Nb6NiGa (Pm-3)

This crystal was built from Mo6PtGa (Pm-3; itself a constructed crystal) by replacing Pt by Ni, then replacing Mo by Nb.

Method
VASP relaxed the cell in r2SCAN, with PBE PAW potentials (Ni, Ga_d, Nb_sv), a 500 eV cutoff, Gaussian smearing of 0.1 eV. A copy was also relaxed with PBEsol (VASP) and the machine-learned potential SevenNet-0.

Computing times, on virtual CPUs of a shared Intel Xeon server
Method | k-points | One run
r2SCAN (VASP) | 8×8×8 | not given
PBEsol (VASP) | 8×8×8 | not given
SevenNet-0 | n/a | under 1 s on 1 CPU
PBEsol+DMFT (w2dynamics) | 10×10×10 | 13 min on 8 CPUs
One run is the wall time to compute the 8-atom cell from scratch, at fixed geometry with those k-points, plus any analysis of its bands, orbitals and charges, which differs between methods. DMFT's k-points and times are for primitive cells, which can have fewer atoms, and one run covers its bands and all the iterations of its loop.

The properties listed below are for a state with no moment on Ni. Optical values are for the mean permittivity over polarisations, from direct transitions, broadened by 0.1 eV or more, and lack excitons, local fields and phonons. They have a k-mesh of their own (12×12×12), which can leave them a few per cent off. Free electrons have Gaussian fillings of 0.2 eV here, and an assumed damping of 0.1 eV. In tests on known metals, the reflectance of orange or red light was typically 5 points off, but up to 30 in coloured ones such as copper and gold. In tests on known crystals, the index and extinction at 193 nm were typically 0.1 off, and at times 0.6. The density of states is a broadened average over interpolated bands, and can be 20% or more from the value at the Fermi level itself.

Structure
The crystal is cubic (Pm-3). Its primitive cell in POSCAR format:
Nb6NiGa
1.0
5.1116 0 0
0 5.1116 0
0 0 5.1116
Ga Nb Ni
1 6 1
Direct
0.5 0.5 0.5
0.2435 0 0.5
0.7565 0 0.5
0.5 0.2435 0
0.5 0.7565 0
0 0.5 0.2435
0 0.5 0.7565
0 0 0

Stability
At 0 K, SevenNet-0 finds no imaginary vibration in a supercell of 64 atoms.

Properties
Property | r2SCAN | PBEsol | SevenNet-0
Formation energy (eV/atom) | −0.139 | −0.132 | −0.100
Volume per atom (Å³) | 16.69 | 16.31 | 17.05
Reflectance at 589 nm (%) | 66.3 | 66.0 | n/a
Refractive index at 589 nm | 3.11 | 3.10 | n/a
Extinction coefficient at 193 nm | 2.71 | 2.80 | n/a
Bulk modulus (GPa) | n/a | n/a | 165
Density of states at E_F (states/eV per atom) | 1.37 | 1.42 | n/a

It has no band gap in r2SCAN, and the states at the Fermi level are mainly Nb d. Dynamical mean-field theory (PBEsol+DMFT in w2dynamics; U = 3 eV and J = 0.48 eV on Nb d; U = 8.5 eV and J = 0.93 eV on Ni d) describes the paramagnet at 600 K. Such results depend on U and J. The paramagnet is a Fermi liquid. It has a mass enhancement of 1.2 and no large unscreened d moment.